Relaxed structures from a DFT study of a free-standing (-111) film of 5 cation layers cut from monoclinic (P21/c) ZrO2; with 4 × (O added as a peroxide) on each face per 44 Å² cell

They can include metastable forms, forms that only their symmetry keeps from distorting, and reference structures, such as a clean host or a free molecule. Many lattices were held, and may come from another functional. Learned potentials proposed many of the starting structures, and made any amorphous part.

A film (48 O and 20 Zr atoms), relaxed in r2SCAN+rVV10:
68
Lattice="6.7597 0 0 3.2553 6.5656 0 0 0 31" pbc="T T F"
O 2.512 4.648 6.995
O 5.827 2.52 7.339
O 4.348 6.441 7.778
O 8.407 3.916 7.908
O 5.607 3.623 8.274
O 7.206 6.338 8.45
Zr 3.578 4.418 8.666
O 3.308 6.555 8.813
O 3.461 2.3 8.929
Zr 5.401 1.591 9.094
Zr 2.149 0.816 9.357
Zr 7.204 4.408 9.549
O 7.382 2.28 9.827
O 4.192 0.01 9.903
O 5.254 5.32 10.061
O 2.374 4.504 10.407
O 5.202 2.087 11.117
O 2.342 1.131 11.487
O 6.95 4.233 11.72
Zr 7.143 2.044 12.032
O 3.429 6.552 12.037
Zr 5.407 5.639 12.247
Zr 8.908 5.003 12.414
Zr 3.889 2.064 12.692
O 4.108 4.119 12.663
O 7.382 6.432 12.978
O 1.917 2.974 13.218
O 5.858 2.09 13.613
O 5.18 6.185 14.245
O 9.13 5.315 14.626
O 3.659 1.864 14.851
O 6.928 4.171 15.206
Zr 7.147 6.223 15.159
Zr 2.148 3.288 15.404
Zr 5.633 2.621 15.597
O 7.612 1.738 15.795
Zr 3.886 6.252 15.842
O 4.121 4.045 16.15
O 5.409 0.594 16.375
O 5.854 6.29 16.756
O 1.922 3.819 17.388
O 5.862 2.935 17.783
O 3.652 6.042 18.023
O 3.671 1.79 18.338
Zr 3.89 3.844 18.309
Zr 5.631 0.906 18.587
Zr 2.372 0.269 18.754
Zr 7.396 3.864 18.969
O 7.605 5.922 18.964
O 7.588 1.675 19.28
O 5.436 4.777 19.514
O 2.575 3.821 19.884
O 5.403 1.405 20.593
O 2.523 0.588 20.94
O 3.584 5.898 21.098
O 7.154 3.629 21.173
Zr 7.333 1.5 21.451
Zr 5.626 5.092 21.644
Zr 2.373 4.317 21.907
O 4.314 3.609 22.072
O 7.724 5.92 22.187
Zr 4.198 1.491 22.333
O 3.826 6.136 22.55
O 2.168 2.285 22.726
O 6.129 1.993 23.091
O 6.684 6.033 23.222
O 1.949 3.388 23.662
O 5.264 1.264 24.005

A film (48 O and 20 Zr atoms), relaxed in r2SCAN+rVV10:
68
Lattice="6.7597 0 0 3.2553 6.5656 0 0 0 31" pbc="T T F"
O 2.406 4.696 6.983
O 4.253 6.55 7.653
O 8.413 3.879 7.928
O 3.477 2.035 8.021
O 6.945 6.138 8.258
O 5.51 3.591 8.407
Zr 3.554 4.541 8.616
O 6.702 0.096 8.672
Zr 5.402 1.74 9.134
Zr 2.099 0.803 9.27
O 3.395 2.521 9.42
Zr 7.1 4.442 9.504
O 4.118 0.054 9.595
O 7.377 2.294 9.816
O 5.137 5.472 10.084
O 9.071 4.699 10.362
O 5.219 1.895 11.118
O 2.349 1.139 11.492
O 6.892 4.232 11.666
Zr 7.159 2.039 12.029
O 0.181 0.009 12.166
Zr 5.39 5.662 12.25
Zr 8.891 5.004 12.368
O 4.083 4.086 12.523
Zr 3.868 2.055 12.711
O 7.375 6.413 12.989
O 1.9 2.994 13.214
O 5.841 2.166 13.597
O 5.187 6.105 14.266
O 9.132 5.291 14.637
O 3.646 1.843 14.838
Zr 7.149 6.19 15.164
O 6.936 4.153 15.261
Zr 2.143 3.278 15.414
Zr 5.632 2.596 15.599
O 0.847 1.708 15.757
Zr 3.884 6.226 15.851
O 4.121 4.014 16.16
O 5.404 0.58 16.378
O 5.852 6.288 16.764
O 1.927 3.775 17.402
O 5.866 2.909 17.794
O 3.648 6.015 18.026
Zr 3.893 3.817 18.319
O 3.676 1.765 18.359
Zr 5.63 0.882 18.597
Zr 2.372 0.244 18.762
Zr 7.397 3.838 18.98
O 7.606 5.895 18.964
O 0.83 1.647 19.291
O 5.437 4.754 19.523
O 2.578 3.799 19.895
O 5.406 1.376 20.604
O 2.526 0.563 20.952
O 3.588 5.872 21.111
O 7.157 3.602 21.182
Zr 7.335 1.473 21.463
Zr 5.629 5.067 21.654
Zr 2.378 4.29 21.918
O 4.318 3.581 22.081
O 7.728 5.892 22.198
Zr 4.2 1.463 22.344
O 3.83 6.109 22.563
O 2.171 2.259 22.738
O 6.131 1.964 23.102
O 6.687 6.004 23.233
O 1.952 3.361 23.674
O 5.264 1.238 24.017

A film (48 O and 20 Zr atoms), relaxed in r2SCAN+rVV10:
68
Lattice="6.7597 0 0 3.2553 6.5656 0 0 0 30.9" pbc="T T F"
O 2.486 4.661 6.979
O 5.801 2.534 7.322
O 4.321 6.458 7.762
O 8.381 3.931 7.892
O 5.581 3.637 8.257
O 7.178 6.354 8.431
Zr 3.552 4.434 8.65
O 0.026 0.005 8.798
O 3.435 2.316 8.915
Zr 5.375 1.606 9.079
Zr 2.124 0.83 9.341
Zr 7.176 4.423 9.532
O 7.357 2.295 9.814
O 4.164 0.025 9.884
O 5.226 5.334 10.041
O 2.346 4.525 10.389
O 5.177 2.092 11.102
O 2.316 1.141 11.473
O 6.923 4.25 11.704
O 0.147 0.004 12.043
Zr 7.115 2.06 12.017
Zr 5.381 5.653 12.23
Zr 8.883 5.011 12.397
O 4.075 4.129 12.621
Zr 3.861 2.081 12.679
O 7.364 6.444 12.972
O 1.887 2.986 13.205
O 5.825 2.14 13.594
O 5.164 6.142 14.232
O 9.111 5.302 14.622
O 3.635 1.874 14.835
Zr 7.128 6.226 15.142
O 6.916 4.183 15.281
Zr 2.127 3.287 15.406
Zr 5.613 2.61 15.591
O 7.574 1.728 15.715
Zr 3.865 6.256 15.831
O 4.109 4.037 16.175
O 5.382 0.597 16.36
O 5.819 6.378 16.719
O 1.932 3.65 17.423
O 5.849 2.879 17.8
O 3.637 6.012 17.994
Zr 3.873 3.817 18.315
O 3.68 1.792 18.544
Zr 5.628 0.856 18.614
Zr 2.365 0.202 18.741
O 7.562 5.853 18.773
Zr 7.366 3.824 18.984
O 0.862 1.605 19.327
O 5.4 4.74 19.544
O 2.528 4.07 19.92
O 5.462 1.094 20.635
O 2.596 0.394 20.903
O 7.131 3.478 21.108
Zr 0.703 1.379 21.517
O 4.331 3.371 21.533
Zr 5.709 4.989 21.733
O 3.677 5.837 21.734
Zr 2.301 4.158 21.943
O 7.695 5.786 22.09
Zr 4.191 1.384 22.278
O 2.253 2.269 22.6
O 4.398 6.312 22.934
O 4.311 3.742 22.969
O 6.097 1.847 23.078
O 7.33 4.925 23.243
O 5.269 0.987 23.921
